Relaxed surfaces of Co2SiP (P21/c)

Miller indices refer to the conventional cell with roughly a = 6.5 Å, b = 5.6 Å, c = 5.0 Å, beta = 90.1°. A slab's termination, or an adsorbate's site, needn't be the most stable one. Unless it was free, the lattice is the bulk crystal's, which may come from another functional.

A (210) slab (32 Co, 16 P and 16 Si atoms), relaxed in r2SCAN:
64
Lattice="4.9908 0 0 0.0134 12.9295 0 0 0 24.3781" pbc="T T F"
P 3.403 10.474 7.116
P 4.129 7.254 7.216
Si 4.071 0.663 7.287
Si 3.387 3.926 7.36
Co 0.018 5.356 7.844
Co 2.49 8.546 7.908
Co 2.566 5.908 8.042
Co 2.482 2.019 8.092
Co 4.915 9.115 8.083
Co 4.985 11.691 8.088
Co 4.937 2.562 8.272
Co 2.552 12.225 8.339
P 0.929 0.67 8.804
P 1.581 10.316 8.778
Si 1.528 4.038 8.878
Si 0.921 7.205 8.88
Si 4.032 5.615 9.819
P 3.442 2.483 9.923
Si 3.463 8.822 9.882
P 4.06 12.158 9.977
Co 2.474 0.624 10.606
Co 0.02 10.306 10.551
Co 4.974 1.07 10.836
Co 0.02 3.731 10.775
Co 2.491 6.95 10.759
Co 2.498 10.805 10.767
Co 2.512 4.195 11.027
Co 4.994 7.436 11.014
P 0.93 5.582 11.64
P 1.561 2.311 11.722
Si 1.562 8.931 11.683
Si 0.957 12.108 11.783
Si 4.047 10.512 12.595
Si 3.429 0.759 12.695
P 4.061 4.108 12.738
P 3.43 7.379 12.656
Co 4.988 2.254 13.364
Co 2.479 5.495 13.351
Co 0.017 8.621 13.542
Co 2.5 2.74 13.619
Co 4.971 5.959 13.603
Co 2.506 11.815 13.611
Co 2.517 9.066 13.772
Co 4.985 12.313 13.827
P 0.944 10.462 14.401
Si 1.528 0.869 14.496
P 1.549 7.207 14.455
Si 0.959 4.076 14.559
Si 4.07 2.485 15.498
Si 3.463 5.652 15.5
P 4.062 9.02 15.574
P 3.424 12.304 15.6
Co 2.453 10.395 16.039
Co 0.054 7.128 16.106
Co 0.075 0.575 16.295
Co 2.425 3.783 16.336
Co 2.509 7.672 16.286
Co 0.02 10.928 16.291
Co 2.501 1.144 16.47
Co 4.973 4.334 16.534
Si 1.604 5.764 17.018
Si 0.919 9.027 17.091
P 0.861 2.436 17.162
P 1.601 12.145 17.262

A (010) slab (16 Co, 8 P and 8 Si atoms), relaxed in r2SCAN:
32
Lattice="4.9908 0 0 0.0134 6.4716 0 0 0 24.4542" pbc="T T F"
P 0.913 0.823 6.887
Co 2.387 2.186 7.849
Si 0.932 4.025 7.768
Co 2.37 5.908 7.877
Co 4.943 2.141 8.335
Co 4.935 5.943 8.334
Si 3.533 4.034 8.644
P 3.405 0.836 9.118
P 1.499 5.69 9.84
Si 1.577 2.436 9.956
Co 0.014 4.1 10.444
Co 0.007 0.773 10.632
Co 2.511 4.21 11.04
Co 2.507 0.678 11.131
Si 4.007 2.489 11.772
P 4.103 5.603 11.797
P 0.901 0.869 12.658
Si 0.997 3.982 12.682
Co 2.497 5.794 13.323
Co 2.493 2.262 13.414
Co 4.997 5.699 13.822
Co 4.99 2.372 14.01
Si 3.428 4.035 14.499
P 3.506 0.781 14.614
P 1.599 5.635 15.336
Si 1.471 2.437 15.81
Co 0.069 0.529 16.12
Co 0.062 4.33 16.119
Co 2.634 0.564 16.577
Co 2.617 4.285 16.605
Si 4.073 2.447 16.686
P 4.091 5.649 17.567

A (100) slab (16 Co, 8 P and 8 Si atoms), relaxed in r2SCAN:
32
Lattice="4.9908 0 0 0 5.5966 0 0 0 25.5562" pbc="T T F"
Co 2.422 1.105 7.243
Co 4.917 1.694 7.243
P 1.585 3.047 7.181
P 4.081 5.348 7.181
Co 0.022 3.924 8.567
Co 2.517 4.471 8.567
Si 0.914 0.465 8.792
Si 3.41 2.333 8.792
Si 1.554 3.313 10.306
Si 4.049 5.082 10.306
Co 2.487 1.111 10.503
Co 4.983 1.687 10.503
P 0.925 0.373 11.944
P 3.42 2.425 11.944
Co 0.02 3.927 12.074
Co 2.516 4.468 12.074
Co 2.475 1.128 13.482
Co 4.97 1.67 13.482
P 1.571 3.172 13.612
P 4.066 5.223 13.612
Co 0.008 3.91 15.054
Co 2.504 4.485 15.054
Si 0.942 0.514 15.251
Si 3.437 2.284 15.251
Si 1.581 3.263 16.765
Si 4.076 5.132 16.765
Co 2.473 1.126 16.989
Co 4.969 1.672 16.989
Co 0.074 3.903 18.313
Co 2.569 4.492 18.313
P 0.91 0.249 18.375
P 3.405 2.55 18.375

A (011) slab (24 Co, 12 P and 12 Si atoms), relaxed in r2SCAN:
48
Lattice="6.4716 0 0 -0.0103 7.4987 0 0 0 24.4657" pbc="T T F"
P 5.664 1.238 7.122
Si 2.449 1.734 7.143
P 5.648 4.604 7.481
Co 4.335 2.876 7.745
Si 2.455 4.298 7.735
Co 0.548 2.89 7.769
Co 2.37 6.617 7.917
Co 5.699 6.703 7.874
Co 0.643 4.963 9.23
Co 4.189 4.984 9.219
Co 2.269 1.27 9.302
Co 5.772 1.261 9.327
P 0.818 7.128 9.331
Si 4 7.252 9.339
P 0.81 2.85 9.923
Si 4.021 2.752 9.979
Si 2.447 4.749 10.702
P 5.615 4.639 10.827
P 5.628 0.327 11.317
Si 2.461 0.246 11.415
Co 0.69 6.239 11.447
Co 2.295 2.51 11.492
Co 5.767 2.523 11.516
Co 4.151 6.224 11.493
Co 0.694 0.799 12.95
Co 4.166 0.811 12.974
Co 2.3 4.596 12.973
Co 5.761 4.581 13.019
P 0.834 2.995 13.149
Si 4 3.075 13.051
P 0.836 6.182 13.639
Si 4.005 6.071 13.764
P 5.652 0.471 14.543
Si 2.441 0.57 14.487
Co 0.69 2.061 15.139
Si 2.451 3.569 15.127
P 5.633 3.692 15.134
Co 4.193 2.052 15.164
Co 2.262 5.836 15.247
Co 5.808 5.857 15.235
Co 4.081 4.203 16.548
Co 0.752 4.117 16.592
Co 2.126 0.446 16.721
Co 5.913 0.432 16.696
Si 3.996 6.522 16.731
P 0.803 6.216 16.985
Si 4.012 1.588 17.323
P 0.797 2.084 17.344
